Relaxed structures from a DFT study of an adlayer of TaCp on N-terminated ε-TaN(10-11)

They can include metastable forms and reference structures, such as a clean host or a free molecule. Learned potentials proposed many of the starting structures, and made any amorphous part.

A slab (C10H10N84Ta86), relaxed in rev-vdW-DF2 with the first 98 atoms held:
190
Lattice="14.9646 0 0 -5.2147 13.088 0 0 0 27.5" pbc="T T F"
N 11.251 1.442 6
N 1.955 3.312 6
N 7.623 5.182 6
N -1.673 7.051 6
N 3.996 8.921 6
N 9.664 10.791 6
N 0.368 12.661 6
Ta 7.607 0.112 6.553
Ta 13.276 1.981 6.553
Ta 3.98 3.851 6.553
Ta 9.648 5.721 6.553
Ta 0.352 7.59 6.553
Ta 6.02 9.46 6.553
Ta -3.276 11.33 6.553
N 3.023 0.073 6.961
Ta 1.599 1.541 6.961
N 8.692 1.943 6.961
Ta 7.267 3.411 6.961
N -0.604 3.812 6.961
Ta -2.029 5.281 6.961
N 5.064 5.682 6.961
Ta 3.64 7.15 6.961
N 10.732 7.552 6.961
Ta 9.308 9.02 6.961
N 1.436 9.422 6.961
Ta 0.012 10.89 6.961
N 7.105 11.291 6.961
Ta 5.68 12.76 6.961
Ta 4.886 1.101 7.369
Ta 10.555 2.971 7.369
Ta 1.259 4.841 7.369
Ta 6.927 6.711 7.369
Ta -2.369 8.58 7.369
Ta 3.3 10.45 7.369
Ta 8.968 12.32 7.369
N -0.182 1.239 7.922
N 5.487 3.109 7.922
N 11.155 4.979 7.922
N 1.859 6.848 7.922
N 7.527 8.718 7.922
N -1.769 10.588 7.922
N 3.9 12.457 7.922
N 6.716 0.673 8.447
N 12.385 2.542 8.447
N 3.089 4.412 8.447
N 8.757 6.282 8.447
N -0.539 8.151 8.447
N 5.129 10.021 8.447
N -4.167 11.891 8.447
Ta 8.741 1.212 9
Ta -0.555 3.081 9
Ta 5.113 4.951 9
Ta 10.782 6.821 9
Ta 1.486 8.69 9
Ta 7.154 10.56 9
Ta -2.142 12.43 9
Ta 12.029 0.772 9.408
N 4.157 1.173 9.408
Ta 2.733 2.641 9.408
N 9.826 3.043 9.408
Ta 8.401 4.511 9.408
N 0.529 4.912 9.408
Ta -0.895 6.381 9.408
N 6.198 6.782 9.408
Ta 4.773 8.251 9.408
N -3.098 8.652 9.408
Ta 10.442 10.12 9.408
N 2.57 10.521 9.408
Ta 1.146 11.99 9.408
N 8.239 12.391 9.408
Ta 0.352 0.332 9.816
Ta 6.02 2.201 9.816
Ta 11.689 4.071 9.816
Ta 2.393 5.941 9.816
Ta 8.061 7.811 9.816
Ta -1.235 9.68 9.816
Ta 4.433 11.55 9.816
N 10.248 0.469 10.369
N 0.952 2.339 10.369
N 6.62 4.209 10.369
N 12.289 6.078 10.369
N 2.993 7.948 10.369
N 8.661 9.818 10.369
N -0.635 11.688 10.369
N 7.85 1.772 10.894
N -1.446 3.642 10.894
N 4.223 5.512 10.894
N 9.891 7.382 10.894
N 0.595 9.251 10.894
N 6.263 11.121 10.894
N -3.033 12.991 10.894
Ta 4.206 0.442 11.447
Ta 9.875 2.312 11.447
Ta 0.579 4.181 11.447
Ta 6.247 6.051 11.447
Ta -3.049 7.921 11.447
Ta 2.619 9.79 11.447
Ta 8.288 11.66 11.447
N 10.96 4.159 11.842
N 7.333 7.894 11.837
N 14.591 0.4 11.864
Ta 13.175 1.873 11.864
N 5.305 2.258 11.857
Ta 3.897 3.733 11.851
Ta 9.54 5.617 11.864
N 1.67 6.005 11.851
Ta 0.254 7.474 11.853
Ta 5.916 9.352 11.858
N -1.962 9.746 11.856
Ta -3.382 11.211 11.856
N 3.711 11.613 11.854
Ta 2.297 13.083 11.855
Ta 1.494 1.431 12.266
Ta 7.156 3.295 12.268
Ta 12.844 5.174 12.267
Ta 3.523 7.042 12.267
Ta 9.205 8.917 12.275
Ta -0.1 10.779 12.264
Ta 5.566 12.652 12.268
N 11.376 1.572 12.79
N 2.117 3.439 12.787
N 7.75 5.299 12.798
N -1.526 7.171 12.797
N 4.132 9.051 12.812
N 9.798 10.916 12.814
N 0.512 12.79 12.797
N 3.307 0.954 13.332
N 8.961 2.841 13.35
N -0.283 4.692 13.328
N 5.326 6.565 13.338
N 11.033 8.438 13.349
N 1.711 10.306 13.33
N 7.379 12.206 13.336
Ta 5.386 1.595 13.934
Ta 10.981 3.45 13.884
Ta 1.796 5.319 13.919
Ta 7.339 7.176 13.867
Ta -1.825 9.043 13.932
Ta 3.775 10.955 13.931
Ta 9.478 12.819 13.947
Ta 8.567 1.031 14.274
N 0.781 1.555 14.328
Ta -0.704 2.923 14.296
N 6.45 3.395 14.338
Ta 4.958 4.758 14.273
N 12.089 5.29 14.277
Ta 10.618 6.683 14.331
N 2.818 7.153 14.33
Ta 1.32 8.501 14.268
N 8.424 9.054 14.3
Ta 6.93 10.429 14.29
N -0.815 10.892 14.319
Ta -2.32 12.237 14.266
N 4.851 12.76 14.335
Ta 11.931 0.756 14.595
Ta 2.671 2.597 14.591
Ta 8.292 4.503 14.612
Ta 4.698 8.223 14.615
Ta 1.072 11.955 14.599
Ta -0.908 6.25 14.666
Ta 10.395 10.006 14.685
N -4.054 11.91 15.148
N 6.813 0.689 15.163
N 3.197 4.426 15.159
N -0.414 8.166 15.154
N 5.183 10.07 15.167
N 12.41 2.621 15.295
N 8.764 6.379 15.295
Ta 12.441 4.459 16.159
Ta 8.673 8.189 16.16
H -0.039 6.287 16.878
H 10.487 10.656 17.142
H 7.8 11.076 17.113
C -0.921 5.724 17.237
C 9.719 9.905 17.354
H -2.506 7.285 17.482
C 8.301 10.183 17.483
H 0.025 3.714 17.658
C -2.156 6.286 17.723
C -0.834 4.369 17.766
C 9.961 8.663 18.075
C 7.696 9.101 18.176
H 10.937 8.232 18.263
C 12.105 5.269 18.418
H 6.634 8.996 18.379
C 12.941 4.11 18.499
C 8.72 8.191 18.576
H 11.108 5.36 18.843
H 12.685 3.179 18.998
H 8.561 7.265 19.125

A slab (C10H10N84Ta86), relaxed in rev-vdW-DF2 with the first 98 atoms held:
190
Lattice="14.9646 0 0 -5.2147 13.088 0 0 0 27.5" pbc="T T F"
N 11.251 1.442 6
N 1.955 3.312 6
N 7.623 5.182 6
N -1.673 7.051 6
N 3.996 8.921 6
N 9.664 10.791 6
N 0.368 12.661 6
Ta 7.607 0.112 6.553
Ta 13.276 1.981 6.553
Ta 3.98 3.851 6.553
Ta 9.648 5.721 6.553
Ta 0.352 7.59 6.553
Ta 6.02 9.46 6.553
Ta -3.276 11.33 6.553
N 3.023 0.073 6.961
Ta 1.599 1.541 6.961
N 8.692 1.943 6.961
Ta 7.267 3.411 6.961
N -0.604 3.812 6.961
Ta -2.029 5.281 6.961
N 5.064 5.682 6.961
Ta 3.64 7.15 6.961
N 10.732 7.552 6.961
Ta 9.308 9.02 6.961
N 1.436 9.422 6.961
Ta 0.012 10.89 6.961
N 7.105 11.291 6.961
Ta 5.68 12.76 6.961
Ta 4.886 1.101 7.369
Ta 10.555 2.971 7.369
Ta 1.259 4.841 7.369
Ta 6.927 6.711 7.369
Ta -2.369 8.58 7.369
Ta 3.3 10.45 7.369
Ta 8.968 12.32 7.369
N -0.182 1.239 7.922
N 5.487 3.109 7.922
N 11.155 4.979 7.922
N 1.859 6.848 7.922
N 7.527 8.718 7.922
N -1.769 10.588 7.922
N 3.9 12.457 7.922
N 6.716 0.673 8.447
N 12.385 2.542 8.447
N 3.089 4.412 8.447
N 8.757 6.282 8.447
N -0.539 8.151 8.447
N 5.129 10.021 8.447
N -4.167 11.891 8.447
Ta 8.741 1.212 9
Ta -0.555 3.081 9
Ta 5.113 4.951 9
Ta 10.782 6.821 9
Ta 1.486 8.69 9
Ta 7.154 10.56 9
Ta -2.142 12.43 9
Ta 12.029 0.772 9.408
N 4.157 1.173 9.408
Ta 2.733 2.641 9.408
N 9.826 3.043 9.408
Ta 8.401 4.511 9.408
N 0.529 4.912 9.408
Ta -0.895 6.381 9.408
N 6.198 6.782 9.408
Ta 4.773 8.251 9.408
N -3.098 8.652 9.408
Ta 10.442 10.12 9.408
N 2.57 10.521 9.408
Ta 1.146 11.99 9.408
N 8.239 12.391 9.408
Ta 0.352 0.332 9.816
Ta 6.02 2.201 9.816
Ta 11.689 4.071 9.816
Ta 2.393 5.941 9.816
Ta 8.061 7.811 9.816
Ta -1.235 9.68 9.816
Ta 4.433 11.55 9.816
N 10.248 0.469 10.369
N 0.952 2.339 10.369
N 6.62 4.209 10.369
N 12.289 6.078 10.369
N 2.993 7.948 10.369
N 8.661 9.818 10.369
N -0.635 11.688 10.369
N 7.85 1.772 10.894
N -1.446 3.642 10.894
N 4.223 5.512 10.894
N 9.891 7.382 10.894
N 0.595 9.251 10.894
N 6.263 11.121 10.894
N -3.033 12.991 10.894
Ta 4.206 0.442 11.447
Ta 9.875 2.312 11.447
Ta 0.579 4.181 11.447
Ta 6.247 6.051 11.447
Ta -3.049 7.921 11.447
Ta 2.619 9.79 11.447
Ta 8.288 11.66 11.447
N 14.591 0.406 11.842
N 7.336 7.89 11.838
Ta 13.172 1.867 11.855
N 5.296 2.267 11.851
Ta 3.876 3.734 11.856
N 10.961 4.145 11.859
Ta 9.549 5.616 11.864
N 1.674 5.998 11.86
Ta 0.266 7.473 11.852
Ta 5.915 9.347 11.854
N -1.965 9.755 11.856
Ta -3.388 11.22 11.868
N 3.712 11.613 11.854
Ta 2.306 13.085 11.85
Ta 1.497 1.435 12.267
Ta 7.156 3.296 12.267
Ta 12.826 5.179 12.269
Ta 3.525 7.04 12.266
Ta 9.21 8.907 12.267
Ta -0.094 10.779 12.266
Ta 5.559 12.655 12.271
N 11.385 1.576 12.81
N 2.09 3.432 12.809
N 7.752 5.303 12.789
N -1.517 7.189 12.79
N 4.134 9.047 12.809
N 9.787 10.903 12.798
N 0.526 12.79 12.787
N 3.332 0.963 13.325
N 8.971 2.851 13.343
N -0.326 4.698 13.337
N 5.329 6.562 13.336
N 11.046 8.454 13.343
N 1.718 10.304 13.336
N 7.364 12.172 13.344
Ta 5.412 1.583 13.924
Ta 11.035 3.49 13.939
Ta 1.778 5.317 13.94
Ta 7.347 7.173 13.876
Ta -1.841 9.075 13.932
Ta 3.785 10.945 13.927
Ta 9.397 12.771 13.88
Ta 8.576 1.046 14.273
N 0.727 1.543 14.281
Ta -0.771 2.921 14.287
N 6.452 3.405 14.339
Ta 4.939 4.75 14.272
N 12.115 5.307 14.339
Ta 10.634 6.678 14.302
N 2.812 7.147 14.321
Ta 1.321 8.506 14.268
N 8.437 9.02 14.266
Ta 6.94 10.388 14.295
N -0.799 10.905 14.336
Ta -2.277 12.28 14.295
N 4.845 12.77 14.33
Ta 11.949 0.741 14.611
Ta 8.299 4.504 14.596
Ta -0.962 6.343 14.593
Ta 4.694 8.213 14.614
Ta 1.069 11.961 14.596
Ta 2.704 2.514 14.672
Ta 10.398 10.022 14.677
N 6.823 0.691 15.166
N 12.446 2.596 15.157
N 3.202 4.426 15.152
N -0.436 8.174 15.163
N 5.188 10.06 15.165
N 8.789 6.364 15.291
N -4.126 11.971 15.27
Ta 1.077 0.709 16.145
Ta 8.764 8.213 16.145
H -3.889 10.223 16.938
H 3.258 2.836 17.064
C 2.478 2.111 17.343
C 10.223 9.595 17.258
H 8.494 11.033 17.48
H 3.707 0.245 17.673
H 0.646 3.391 17.657
H 11.32 7.675 17.731
C 8.927 10.061 17.708
C 2.755 0.754 17.793
C 1.153 2.442 17.816
C 10.405 8.254 17.806
C 0.606 1.289 18.442
C 8.297 8.991 18.395
C 1.605 0.269 18.472
C 9.221 7.905 18.506
H 7.284 9.006 18.792
H -0.397 1.207 18.855
H -3.733 12.363 18.897
H 9.024 6.957 19.001

A slab (C10H10N84Ta86), relaxed in rev-vdW-DF2 with the first 98 atoms held:
190
Lattice="14.9646 0 0 -5.2147 13.088 0 0 0 27.5" pbc="T T F"
N 11.251 1.442 6
N 1.955 3.312 6
N 7.623 5.182 6
N -1.673 7.051 6
N 3.996 8.921 6
N 9.664 10.791 6
N 0.368 12.661 6
Ta 7.607 0.112 6.553
Ta 13.276 1.981 6.553
Ta 3.98 3.851 6.553
Ta 9.648 5.721 6.553
Ta 0.352 7.59 6.553
Ta 6.02 9.46 6.553
Ta -3.276 11.33 6.553
N 3.023 0.073 6.961
Ta 1.599 1.541 6.961
N 8.692 1.943 6.961
Ta 7.267 3.411 6.961
N -0.604 3.812 6.961
Ta -2.029 5.281 6.961
N 5.064 5.682 6.961
Ta 3.64 7.15 6.961
N 10.732 7.552 6.961
Ta 9.308 9.02 6.961
N 1.436 9.422 6.961
Ta 0.012 10.89 6.961
N 7.105 11.291 6.961
Ta 5.68 12.76 6.961
Ta 4.886 1.101 7.369
Ta 10.555 2.971 7.369
Ta 1.259 4.841 7.369
Ta 6.927 6.711 7.369
Ta -2.369 8.58 7.369
Ta 3.3 10.45 7.369
Ta 8.968 12.32 7.369
N -0.182 1.239 7.922
N 5.487 3.109 7.922
N 11.155 4.979 7.922
N 1.859 6.848 7.922
N 7.527 8.718 7.922
N -1.769 10.588 7.922
N 3.9 12.457 7.922
N 6.716 0.673 8.447
N 12.385 2.542 8.447
N 3.089 4.412 8.447
N 8.757 6.282 8.447
N -0.539 8.151 8.447
N 5.129 10.021 8.447
N -4.167 11.891 8.447
Ta 8.741 1.212 9
Ta -0.555 3.081 9
Ta 5.113 4.951 9
Ta 10.782 6.821 9
Ta 1.486 8.69 9
Ta 7.154 10.56 9
Ta -2.142 12.43 9
Ta 12.029 0.772 9.408
N 4.157 1.173 9.408
Ta 2.733 2.641 9.408
N 9.826 3.043 9.408
Ta 8.401 4.511 9.408
N 0.529 4.912 9.408
Ta -0.895 6.381 9.408
N 6.198 6.782 9.408
Ta 4.773 8.251 9.408
N -3.098 8.652 9.408
Ta 10.442 10.12 9.408
N 2.57 10.521 9.408
Ta 1.146 11.99 9.408
N 8.239 12.391 9.408
Ta 0.352 0.332 9.816
Ta 6.02 2.201 9.816
Ta 11.689 4.071 9.816
Ta 2.393 5.941 9.816
Ta 8.061 7.811 9.816
Ta -1.235 9.68 9.816
Ta 4.433 11.55 9.816
N 10.248 0.469 10.369
N 0.952 2.339 10.369
N 6.62 4.209 10.369
N 12.289 6.078 10.369
N 2.993 7.948 10.369
N 8.661 9.818 10.369
N -0.635 11.688 10.369
N 7.85 1.772 10.894
N -1.446 3.642 10.894
N 4.223 5.512 10.894
N 9.891 7.382 10.894
N 0.595 9.251 10.894
N 6.263 11.121 10.894
N -3.033 12.991 10.894
Ta 4.206 0.442 11.447
Ta 9.875 2.312 11.447
Ta 0.579 4.181 11.447
Ta 6.247 6.051 11.447
Ta -3.049 7.921 11.447
Ta 2.619 9.79 11.447
Ta 8.288 11.66 11.447
N 14.587 0.42 11.842
N 10.96 4.155 11.836
Ta 13.168 1.878 11.865
N 5.298 2.265 11.852
Ta 3.882 3.734 11.852
Ta 9.543 5.613 11.858
N 1.666 6.006 11.856
Ta 0.246 7.472 11.856
N 7.339 7.874 11.854
Ta 5.925 9.343 11.855
N -1.96 9.749 11.864
Ta -3.376 11.222 11.865
N 3.718 11.607 11.857
Ta 2.31 13.082 11.852
Ta 1.508 1.435 12.268
Ta 7.151 3.303 12.267
Ta 12.833 5.178 12.274
Ta 3.527 7.04 12.264
Ta 9.194 8.912 12.267
Ta -0.093 10.779 12.266
Ta 5.569 12.643 12.268
N 11.377 1.559 12.798
N 2.103 3.432 12.797
N 7.759 5.311 12.812
N -1.539 7.176 12.814
N 4.139 9.051 12.797
N 9.789 10.92 12.79
N 0.53 12.787 12.788
N 3.343 0.953 13.33
N 8.953 2.826 13.339
N -0.304 4.699 13.348
N 5.338 6.568 13.329
N 11.007 8.466 13.336
N 1.72 10.303 13.333
N 7.373 12.191 13.35
Ta 5.421 1.58 13.921
Ta 10.966 3.436 13.866
Ta 1.801 5.304 13.931
Ta 7.403 7.215 13.93
Ta -1.859 9.079 13.947
Ta 3.799 10.944 13.934
Ta 9.393 12.797 13.881
Ta 8.585 1.019 14.273
N 0.75 1.556 14.282
Ta -0.723 2.946 14.33
N 6.446 3.413 14.33
Ta 4.948 4.762 14.267
N 12.052 5.314 14.297
Ta 10.558 6.689 14.29
N 2.811 7.153 14.318
Ta 1.307 8.498 14.267
N 8.478 9.02 14.335
Ta 6.981 10.38 14.274
N -0.806 10.902 14.329
Ta -2.288 12.271 14.3
N 4.863 12.744 14.339
Ta 11.919 0.765 14.613
Ta 8.326 4.484 14.615
Ta 4.7 8.217 14.599
Ta 10.343 10.105 14.594
Ta 1.083 11.945 14.592
Ta 2.719 2.512 14.667
Ta -0.942 6.266 14.685
N -0.427 8.168 15.15
N 6.825 0.687 15.159
N 3.214 4.429 15.151
N 8.81 6.331 15.167
N 5.226 10.038 15.163
N 12.391 2.642 15.299
N -4.137 11.969 15.297
Ta 1.082 0.715 16.158
Ta 12.284 4.454 16.16
H 3.524 2.607 16.895
H 11.456 7.39 17.047
C 2.632 2.047 17.232
H -0.838 6.893 17.159
H 1.024 3.606 17.355
C -1.634 6.167 17.357
C 11.918 6.486 17.441
C 1.375 2.62 17.649
H 3.579 0.066 17.778
C 2.71 0.717 17.824
C -1.447 4.928 18.104
C 11.261 5.431 18.129
H -0.49 4.475 18.335
H 10.189 5.359 18.297
C 0.656 1.628 18.365
C 1.498 0.482 18.526
C 12.246 4.499 18.573
H -0.357 1.728 18.747
H 12.042 3.587 19.131
H -3.985 12.66 19.058

A slab (C15H15N84Ta87), relaxed in rev-vdW-DF2 with the first 98 atoms held:
201
Lattice="14.9646 0 0 -5.2147 13.088 0 0 0 27.5" pbc="T T F"
N 11.251 1.442 6
N 1.955 3.312 6
N 7.623 5.182 6
N -1.673 7.051 6
N 3.996 8.921 6
N 9.664 10.791 6
N 0.368 12.661 6
Ta 7.607 0.112 6.553
Ta 13.276 1.981 6.553
Ta 3.98 3.851 6.553
Ta 9.648 5.721 6.553
Ta 0.352 7.59 6.553
Ta 6.02 9.46 6.553
Ta -3.276 11.33 6.553
N 3.023 0.073 6.961
Ta 1.599 1.541 6.961
N 8.692 1.943 6.961
Ta 7.267 3.411 6.961
N -0.604 3.812 6.961
Ta -2.029 5.281 6.961
N 5.064 5.682 6.961
Ta 3.64 7.15 6.961
N 10.732 7.552 6.961
Ta 9.308 9.02 6.961
N 1.436 9.422 6.961
Ta 0.012 10.89 6.961
N 7.105 11.291 6.961
Ta 5.68 12.76 6.961
Ta 4.886 1.101 7.369
Ta 10.555 2.971 7.369
Ta 1.259 4.841 7.369
Ta 6.927 6.711 7.369
Ta -2.369 8.58 7.369
Ta 3.3 10.45 7.369
Ta 8.968 12.32 7.369
N -0.182 1.239 7.922
N 5.487 3.109 7.922
N 11.155 4.979 7.922
N 1.859 6.848 7.922
N 7.527 8.718 7.922
N -1.769 10.588 7.922
N 3.9 12.457 7.922
N 6.716 0.673 8.447
N 12.385 2.542 8.447
N 3.089 4.412 8.447
N 8.757 6.282 8.447
N -0.539 8.151 8.447
N 5.129 10.021 8.447
N -4.167 11.891 8.447
Ta 8.741 1.212 9
Ta -0.555 3.081 9
Ta 5.113 4.951 9
Ta 10.782 6.821 9
Ta 1.486 8.69 9
Ta 7.154 10.56 9
Ta -2.142 12.43 9
Ta 12.029 0.772 9.408
N 4.157 1.173 9.408
Ta 2.733 2.641 9.408
N 9.826 3.043 9.408
Ta 8.401 4.511 9.408
N 0.529 4.912 9.408
Ta -0.895 6.381 9.408
N 6.198 6.782 9.408
Ta 4.773 8.251 9.408
N -3.098 8.652 9.408
Ta 10.442 10.12 9.408
N 2.57 10.521 9.408
Ta 1.146 11.99 9.408
N 8.239 12.391 9.408
Ta 0.352 0.332 9.816
Ta 6.02 2.201 9.816
Ta 11.689 4.071 9.816
Ta 2.393 5.941 9.816
Ta 8.061 7.811 9.816
Ta -1.235 9.68 9.816
Ta 4.433 11.55 9.816
N 10.248 0.469 10.369
N 0.952 2.339 10.369
N 6.62 4.209 10.369
N 12.289 6.078 10.369
N 2.993 7.948 10.369
N 8.661 9.818 10.369
N -0.635 11.688 10.369
N 7.85 1.772 10.894
N -1.446 3.642 10.894
N 4.223 5.512 10.894
N 9.891 7.382 10.894
N 0.595 9.251 10.894
N 6.263 11.121 10.894
N -3.033 12.991 10.894
Ta 4.206 0.442 11.447
Ta 9.875 2.312 11.447
Ta 0.579 4.181 11.447
Ta 6.247 6.051 11.447
Ta -3.049 7.921 11.447
Ta 2.619 9.79 11.447
Ta 8.288 11.66 11.447
N 14.587 0.421 11.835
N 5.297 2.268 11.849
N 10.963 4.151 11.84
N 3.714 11.625 11.839
Ta 7.515 -0.001 11.853
Ta 13.159 1.875 11.869
Ta 3.881 3.736 11.852
Ta 9.544 5.611 11.86
N 1.669 6.004 11.855
Ta 0.248 7.47 11.859
N 7.338 7.883 11.86
Ta 5.924 9.354 11.864
N -1.956 9.746 11.865
Ta -3.366 11.222 11.863
Ta 1.509 1.434 12.259
Ta 7.147 3.307 12.27
Ta 12.833 5.177 12.273
Ta 3.527 7.035 12.265
Ta 9.2 8.915 12.269
Ta -0.097 10.779 12.267
Ta 5.582 12.649 12.273
N 11.373 1.551 12.81
N 2.102 3.432 12.795
N 7.757 5.316 12.814
N -1.538 7.177 12.814
N 4.129 9.038 12.789
N 9.806 10.922 12.786
N 0.524 12.782 12.801
N 3.344 0.954 13.323
N 8.948 2.823 13.341
N -0.301 4.694 13.344
N 5.34 6.587 13.337
N 11.011 8.466 13.341
N 1.704 10.296 13.336
N 7.404 12.188 13.343
Ta 5.413 1.581 13.914
Ta 10.973 3.427 13.872
Ta 1.802 5.299 13.931
Ta 7.405 7.225 13.941
Ta -1.855 9.071 13.949
Ta 3.723 10.903 13.873
Ta 9.424 12.796 13.872
Ta 8.544 1.038 14.296
N 0.762 1.539 14.261
Ta -0.71 2.931 14.323
N 6.439 3.424 14.332
Ta 4.946 4.776 14.274
N 12.052 5.309 14.294
Ta 10.557 6.688 14.286
N 2.824 7.135 14.332
Ta 1.314 8.484 14.273
Ta 7.022 10.405 14.311
N -0.807 10.896 14.333
Ta -2.28 12.276 14.296
N 4.818 12.754 14.287
N 8.496 9.024 14.353
Ta 8.329 4.482 14.615
Ta 4.668 8.229 14.595
Ta 10.351 10.111 14.597
Ta 1.072 11.946 14.612
Ta 11.992 0.686 14.694
Ta 2.715 2.514 14.663
Ta -0.933 6.263 14.679
N 6.786 0.705 15.169
N 3.214 4.42 15.162
N 8.814 6.333 15.167
N -0.426 8.162 15.158
N 12.397 2.652 15.278
N 5.173 10.09 15.28
N -4.134 11.975 15.308
Ta 1.126 0.739 16.161
Ta 12.327 4.452 16.152
Ta 5.13 11.919 16.155
H 3.674 2.45 16.902
H 12.488 1.039 17.007
H -0.705 6.778 17.22
H 11.6 7.348 17.192
C 11.662 0.351 17.252
C 2.776 1.931 17.281
H 9.834 1.686 17.375
C -1.518 6.075 17.431
H 1.271 3.564 17.507
C 10.314 0.744 17.633
C 12.05 6.427 17.557
C 1.562 2.544 17.744
H -1.601 12.959 17.687
C 2.789 0.571 17.794
H 7.645 11.609 17.853
C 6.689 12.123 17.857
C -1.353 4.794 18.097
C 11.375 5.354 18.194
H -0.407 4.294 18.264
C 4.517 12.752 18.349
C 0.794 1.556 18.414
H 10.304 5.301 18.375
C 1.574 0.357 18.5
C 5.501 11.735 18.536
C 12.338 4.367 18.564
H 3.49 12.714 18.706
H -0.203 1.693 18.828
H -3.945 12.526 18.994
H 12.12 3.431 19.076
H 5.339 10.793 19.055

A slab (C15H15N84Ta87), relaxed in rev-vdW-DF2 with the first 98 atoms held:
201
Lattice="14.9646 0 0 -5.2147 13.088 0 0 0 27.5" pbc="T T F"
N 11.251 1.442 6
N 1.955 3.312 6
N 7.623 5.182 6
N -1.673 7.051 6
N 3.996 8.921 6
N 9.664 10.791 6
N 0.368 12.661 6
Ta 7.607 0.112 6.553
Ta 13.276 1.981 6.553
Ta 3.98 3.851 6.553
Ta 9.648 5.721 6.553
Ta 0.352 7.59 6.553
Ta 6.02 9.46 6.553
Ta -3.276 11.33 6.553
N 3.023 0.073 6.961
Ta 1.599 1.541 6.961
N 8.692 1.943 6.961
Ta 7.267 3.411 6.961
N -0.604 3.812 6.961
Ta -2.029 5.281 6.961
N 5.064 5.682 6.961
Ta 3.64 7.15 6.961
N 10.732 7.552 6.961
Ta 9.308 9.02 6.961
N 1.436 9.422 6.961
Ta 0.012 10.89 6.961
N 7.105 11.291 6.961
Ta 5.68 12.76 6.961
Ta 4.886 1.101 7.369
Ta 10.555 2.971 7.369
Ta 1.259 4.841 7.369
Ta 6.927 6.711 7.369
Ta -2.369 8.58 7.369
Ta 3.3 10.45 7.369
Ta 8.968 12.32 7.369
N -0.182 1.239 7.922
N 5.487 3.109 7.922
N 11.155 4.979 7.922
N 1.859 6.848 7.922
N 7.527 8.718 7.922
N -1.769 10.588 7.922
N 3.9 12.457 7.922
N 6.716 0.673 8.447
N 12.385 2.542 8.447
N 3.089 4.412 8.447
N 8.757 6.282 8.447
N -0.539 8.151 8.447
N 5.129 10.021 8.447
N -4.167 11.891 8.447
Ta 8.741 1.212 9
Ta -0.555 3.081 9
Ta 5.113 4.951 9
Ta 10.782 6.821 9
Ta 1.486 8.69 9
Ta 7.154 10.56 9
Ta -2.142 12.43 9
Ta 12.029 0.772 9.408
N 4.157 1.173 9.408
Ta 2.733 2.641 9.408
N 9.826 3.043 9.408
Ta 8.401 4.511 9.408
N 0.529 4.912 9.408
Ta -0.895 6.381 9.408
N 6.198 6.782 9.408
Ta 4.773 8.251 9.408
N -3.098 8.652 9.408
Ta 10.442 10.12 9.408
N 2.57 10.521 9.408
Ta 1.146 11.99 9.408
N 8.239 12.391 9.408
Ta 0.352 0.332 9.816
Ta 6.02 2.201 9.816
Ta 11.689 4.071 9.816
Ta 2.393 5.941 9.816
Ta 8.061 7.811 9.816
Ta -1.235 9.68 9.816
Ta 4.433 11.55 9.816
N 10.248 0.469 10.369
N 0.952 2.339 10.369
N 6.62 4.209 10.369
N 12.289 6.078 10.369
N 2.993 7.948 10.369
N 8.661 9.818 10.369
N -0.635 11.688 10.369
N 7.85 1.772 10.894
N -1.446 3.642 10.894
N 4.223 5.512 10.894
N 9.891 7.382 10.894
N 0.595 9.251 10.894
N 6.263 11.121 10.894
N -3.033 12.991 10.894
Ta 4.206 0.442 11.447
Ta 9.875 2.312 11.447
Ta 0.579 4.181 11.447
Ta 6.247 6.051 11.447
Ta -3.049 7.921 11.447
Ta 2.619 9.79 11.447
Ta 8.288 11.66 11.447
N 14.587 0.42 11.835
N 5.297 2.268 11.85
N 10.962 4.149 11.841
N 3.714 11.626 11.84
Ta 7.514 0 11.854
Ta 13.16 1.875 11.868
Ta 3.881 3.737 11.852
Ta 9.543 5.609 11.858
N 1.669 6.004 11.854
Ta 0.248 7.471 11.858
N 7.337 7.883 11.86
Ta 5.924 9.354 11.863
N -1.956 9.746 11.865
Ta -3.366 11.222 11.862
Ta 1.509 1.434 12.26
Ta 7.147 3.307 12.27
Ta 12.83 5.177 12.269
Ta 3.527 7.035 12.265
Ta 9.2 8.915 12.269
Ta -0.097 10.779 12.268
Ta 5.582 12.65 12.274
N 11.375 1.554 12.812
N 2.102 3.431 12.798
N 7.756 5.316 12.812
N -1.54 7.18 12.808
N 4.13 9.039 12.789
N 9.806 10.92 12.786
N 0.523 12.783 12.802
N 3.342 0.957 13.327
N 8.95 2.823 13.342
N -0.299 4.698 13.34
N 5.339 6.587 13.337
N 11.012 8.464 13.341
N 1.705 10.296 13.336
N 7.403 12.188 13.343
Ta 5.412 1.582 13.917
Ta 10.976 3.429 13.879
Ta 1.804 5.299 13.929
Ta 7.403 7.226 13.941
Ta -1.855 9.072 13.948
Ta 3.724 10.904 13.874
Ta 9.424 12.791 13.87
Ta 8.545 1.039 14.297
N 0.761 1.531 14.26
Ta -0.704 2.934 14.318
N 6.44 3.423 14.332
Ta 4.946 4.774 14.273
N 12.052 5.31 14.29
Ta 10.553 6.684 14.282
N 2.824 7.137 14.331
Ta 1.314 8.484 14.276
Ta 7.021 10.406 14.31
N -0.806 10.895 14.334
Ta -2.28 12.277 14.296
N 4.819 12.756 14.289
N 8.496 9.023 14.352
Ta 8.328 4.482 14.614
Ta 4.669 8.229 14.595
Ta 10.353 10.105 14.596
Ta 1.073 11.945 14.611
Ta 11.998 0.693 14.696
Ta 2.705 2.515 14.673
Ta -0.937 6.271 14.662
N 6.787 0.704 15.169
N 3.213 4.424 15.158
N 8.81 6.333 15.166
N -0.425 8.155 15.166
N 12.414 2.662 15.275
N 5.174 10.089 15.279
N -4.133 11.967 15.298
Ta 1.116 0.73 16.159
Ta 12.348 4.476 16.151
Ta 5.144 11.921 16.154
H 12.47 1.071 17.004
H 3.401 2.724 17.054
C 11.67 0.354 17.252
H -1.538 7.28 17.252
H 9.811 1.636 17.442
C 2.611 2.019 17.358
H 3.782 0.099 17.551
C -1.96 6.325 17.561
H 10.786 6.721 17.583
C 2.857 0.636 17.737
C 10.32 0.703 17.669
H 0.835 3.335 17.785
C 11.616 6.05 17.788
H 7.712 11.631 17.786
C 6.744 12.121 17.826
C 1.319 2.371 17.901
H -0.129 5.115 18.012
C -1.213 5.183 18.013
C 1.719 0.157 18.438
C 11.514 4.74 18.362
C 4.57 12.683 18.381
C 0.756 1.21 18.497
C 12.834 4.224 18.52
C 5.584 11.69 18.525
H 10.593 4.246 18.663
H -3.632 12.235 18.817
H 3.555 12.611 18.765
H -0.231 1.136 18.95
H 13.088 3.243 18.916
H 5.459 10.733 19.026
